Relaxed surfaces of K2SiAsB6 (R-3m)

Miller indices refer to the conventional cell with roughly a = 5.2 Å, c = 35.5 Å. A slab's termination, or an adsorbate's site, needn't be the most stable one. Unless it was free, the lattice is the bulk crystal's, which may come from another functional.

A (0001) slab (2 As, 12 B, 4 K and 2 Si atoms), relaxed in r2SCAN:
20
Lattice="5.0693 0 0 -2.5347 4.3902 0 0 0 26.3213" pbc="T T F"
K 0 0 7.784
As 0 2.927 8.754
B 2.535 0.448 9.645
B 1.655 1.971 9.645
B 3.414 1.971 9.645
B 1.658 0.957 11.057
B 3.411 0.957 11.057
B 2.535 2.476 11.057
Si 0 0 11.851
K 0 2.927 12.406
K 2.535 1.463 13.916
Si 0 0 14.47
B 0 1.915 15.265
B -0.877 3.433 15.265
B 0.877 3.433 15.265
B -0.879 2.419 16.676
B 0.879 2.419 16.676
B 0 3.942 16.676
As 2.535 1.463 17.568
K 0 0 18.537
